Relaxed structures: I41md NbAs(001) on P4/nmm WO3(001)

5 cells of NbAs(001) on 2 of WO3(001), with [120] along [110]; the film is strained by −2.9% and −2.9% in the plane and +3.2% along its normal. The learned potential PET-MAD placed the film on the substrate, for up to three pairs of terminations. DFT then relaxed up to 6 Å on each side of the interface, with the rest of the substrate held and the rest of the film rigid, and the same atoms of each slab alone.

The interface (20 As, 20 Nb, 72 O and 24 W atoms), relaxed in r2SCAN+rVV10:
136
Lattice="5.3025 5.3025 0 -5.3025 5.3025 0 0 0 48" pbc="T T F"
O 0 2.65 6.726
O 0 7.953 6.726
W 0.006 2.653 8.411
W 0.006 7.955 8.411
O -3.957 4.006 8.676
O -1.36 3.998 8.676
O 1.346 4.006 8.676
O 3.942 3.998 8.676
O -3.952 6.601 8.686
O -1.353 6.601 8.688
O 1.351 6.601 8.686
O 3.949 6.601 8.688
W -2.647 5.304 9.102
W 2.656 5.304 9.102
O -0.003 2.655 10.734
O -0.003 7.958 10.734
O -2.65 5.3 10.82
O 2.653 5.3 10.82
W 0 2.651 12.489
W 0 7.954 12.489
O -1.326 1.326 12.745
O 1.326 1.326 12.745
O -3.977 3.977 12.745
O -1.326 3.977 12.745
O 1.326 3.977 12.745
O 3.977 3.977 12.745
O -1.326 6.628 12.745
O 1.326 6.628 12.745
W -2.651 5.303 13.002
W 2.651 5.303 13.002
O 0 2.651 14.656
O 0 7.954 14.656
O -2.651 5.303 14.755
O 2.651 5.303 14.755
W 0 2.651 16.409
W 0 7.954 16.409
O -1.326 1.326 16.666
O 1.326 1.326 16.666
O -3.977 3.977 16.666
O -1.326 3.977 16.666
O 1.326 3.977 16.666
O 3.977 3.977 16.666
O -1.326 6.628 16.666
O 1.326 6.628 16.666
W -2.651 5.303 16.922
W 2.651 5.303 16.922
O 0 2.651 18.576
O 0 7.954 18.576
O -2.651 5.303 18.675
O 2.651 5.303 18.675
W 0 2.651 20.329
W 0 7.954 20.329
O -1.326 1.326 20.586
O 1.326 1.326 20.586
O -3.977 3.977 20.586
O -1.326 3.977 20.586
O 1.326 3.977 20.586
O 3.977 3.977 20.586
O -1.326 6.628 20.586
O 1.326 6.628 20.586
W -2.651 5.303 20.843
W 2.651 5.303 20.843
O 0 2.651 22.497
O 0 7.954 22.497
O -2.651 5.303 22.596
O 2.651 5.303 22.596
W 0 2.651 24.25
W 0 7.954 24.25
O -1.326 1.326 24.506
O 1.326 1.326 24.506
O -3.977 3.977 24.506
O -1.326 3.977 24.506
O 1.326 3.977 24.506
O 3.977 3.977 24.506
O -1.326 6.628 24.506
O 1.326 6.628 24.506
W -2.674 5.291 24.627
W 2.65 5.271 24.671
O 0.35 2.831 26.48
O 2.619 5.062 26.503
O -2.884 5.159 26.519
O 0.032 8.381 26.477
O -1.206 1.285 27.921
O -1.482 6.687 27.943
W 0.038 2.662 28.176
O 1.194 6.589 28.191
W -0.163 7.907 28.156
W -2.721 5.209 28.362
W 2.63 5.441 28.369
O -1.333 3.907 28.475
O 1.216 1.348 28.997
O 1.38 3.975 28.994
O 1.258 9.164 28.976
O -1.258 9.145 29.3
O 2.983 6.222 30.04
O -2.135 5.724 30.069
Nb 2.507 4.395 31.002
Nb 0.339 8.797 30.983
Nb -3.773 6.526 31.121
Nb -1.72 2.376 31.3
Nb -0.699 5.455 31.403
As 0.447 3.333 32.19
As 4.702 5.549 32.232
As 1.384 6.65 32.202
As -1.708 7.688 32.244
As -2.88 4.401 32.326
Nb 1.983 2.869 34.225
Nb -1.177 3.934 34.228
Nb 3.044 6.079 34.17
Nb -0.138 7.112 34.227
Nb -4.404 4.984 34.264
As -0.146 1.819 35.271
As 0.942 4.994 35.264
As -2.263 6.052 35.274
As 1.993 8.162 35.276
As -1.223 9.251 35.269
Nb 0.392 3.403 37.262
Nb -2.789 4.463 37.262
Nb 4.634 5.524 37.262
Nb 1.453 6.584 37.262
Nb -1.729 7.645 37.262
As -1.729 2.341 38.291
As 2.513 4.462 38.291
As -0.668 5.523 38.291
As -3.85 6.583 38.291
As 0.392 8.704 38.291
Nb -0.138 1.806 40.289
Nb 0.923 4.988 40.289
Nb -2.259 6.048 40.289
Nb 1.983 8.169 40.289
Nb -1.198 9.23 40.289
As 1.981 2.867 41.293
As -1.2 3.927 41.293
As -4.382 4.988 41.293
As 3.041 6.048 41.293
As -0.14 7.109 41.293

The strained slab of I41md NbAs(001) alone (20 As and 20 Nb atoms), relaxed in r2SCAN+rVV10:
40
Lattice="5.3025 5.3025 0 -5.3025 5.3025 0 0 0 23.04" pbc="T T F"
Nb -1.209 1.991 6.483
Nb 3.03 4.117 6.484
Nb -0.145 5.178 6.483
Nb -3.334 6.238 6.482
Nb 0.91 8.355 6.483
As 0.91 3.055 7.419
As -2.27 4.116 7.414
As 5.153 5.174 7.419
As 1.973 6.238 7.421
As -1.212 7.296 7.417
Nb 2.502 2.525 9.404
Nb -0.681 3.585 9.403
Nb -3.861 4.646 9.403
Nb 3.562 5.706 9.405
Nb 0.38 6.767 9.404
As 0.381 1.464 10.449
As 1.441 4.646 10.45
As -1.741 5.706 10.449
As 2.501 7.827 10.45
As -0.68 8.888 10.45
Nb 0.911 3.055 12.429
Nb -2.271 4.116 12.429
Nb 5.153 5.176 12.429
Nb 1.971 6.237 12.429
Nb -1.21 7.297 12.429
As -1.21 1.994 13.458
As 3.032 4.115 13.458
As -0.15 5.175 13.458
As -3.331 6.236 13.458
As 0.911 8.357 13.458
Nb 0.381 1.459 15.457
Nb 1.441 4.64 15.457
Nb -1.74 5.701 15.457
Nb 2.502 7.822 15.457
Nb -0.68 8.882 15.457
As 2.5 2.519 16.46
As -0.682 3.58 16.46
As -3.863 4.64 16.46
As 3.56 5.701 16.46
As 0.379 6.761 16.46
